Relaxed point defects in KNbO2 (P63/mmc)

Each is one defect in a periodic cell, named by the atoms that it adds and removes. Nearby atoms may have rearranged, and its site needn't be the most stable one. Unless it was free, the lattice is the bulk crystal's, which may come from another functional.

One interstitial O atom (K24Nb24O49, charge -2), loosely relaxed in r2SCAN:
97
Lattice="9.0294 5.2131 0 0 10.4262 0 0 0 12.8797" pbc="T T T"
K 3.022 5.214 0.042
K 6.013 5.225 0.039
K 4.507 7.81 0.041
K 6.025 10.437 0.042
K 9.016 10.425 0.039
K 7.53 13.021 0.041
O 1.505 11.293 1.154
O 7.501 4.331 1.947
O 1.504 4.37 1.947
O 5.977 6.958 1.949
O 4.536 9.545 1.949
O 7.498 9.589 1.95
O 9.013 12.124 1.949
O 3.34 1.933 1.969
O 4.539 4.377 1.95
O 3.024 6.915 1.953
O 8.689 7.146 1.96
O 1.5 9.17 1.967
O 6.057 12.168 1.953
Nb 1.506 0.869 3
Nb 3.034 3.497 3.243
Nb 7.49 6.099 3.24
Nb 3.006 8.659 3.243
Nb 8.996 8.707 3.24
Nb 4.538 11.311 3.243
Nb 9.022 13.867 3.242
Nb 6.027 3.483 3.254
Nb 1.501 6.07 3.255
Nb 4.511 6.083 3.259
Nb 6.006 8.695 3.255
Nb 7.522 11.295 3.259
O 0.011 1.73 4.491
O 3 1.736 4.496
O 1.502 4.35 4.539
O 7.519 4.343 4.538
O 1.5 9.568 4.494
O 4.519 9.554 4.541
O 4.522 4.355 4.562
O 3.012 6.942 4.561
O 6.004 6.954 4.563
O 7.515 9.567 4.563
O 6.028 12.164 4.56
O 9.023 12.151 4.563
K 0.01 0.007 6.379
K 1.504 2.594 6.379
K 4.504 2.601 6.415
K 0.002 5.209 6.434
K 3.005 5.21 6.432
K 6.024 5.212 6.433
K 1.504 7.832 6.415
K 4.513 7.825 6.434
K 7.536 7.812 6.412
K 2.998 10.433 6.379
K 6.014 10.425 6.433
K 7.524 13.037 6.432
O 1.505 0.869 8.347
O -0.001 3.472 8.351
O 3.011 3.473 8.351
O 6.021 3.477 8.355
O 1.505 6.08 8.355
O 4.515 6.082 8.357
O 7.527 6.084 8.351
O 0.002 8.688 8.351
O 3.006 8.689 8.351
O 6.019 8.689 8.354
O 4.513 11.298 8.351
O 7.524 11.295 8.358
Nb 0.004 1.736 9.637
Nb 1.508 4.34 9.636
Nb 4.523 4.345 9.642
Nb 0.004 6.943 9.641
Nb 3.011 6.943 9.641
Nb 6.018 6.954 9.641
Nb 1.507 9.558 9.637
Nb 4.515 9.558 9.635
Nb 7.522 9.558 9.64
Nb 3.011 12.163 9.638
Nb 6.026 12.167 9.641
Nb 7.53 14.772 9.636
O 1.505 0.869 10.912
O 3.029 3.487 10.913
O 6.036 3.485 10.934
O 1.505 6.062 10.934
O 4.515 6.083 10.94
O 7.505 6.094 10.911
O 0 8.665 10.912
O 3.01 8.665 10.911
O 6.002 8.698 10.932
O 9.01 8.7 10.911
O 4.535 11.306 10.912
O 7.524 11.294 10.94
K 1.504 2.772 12.812
K 8.884 5.13 12.812
K 3.152 10.344 12.81
K 4.538 2.621 12.857
K 1.504 7.791 12.854
K 7.497 7.835 12.85
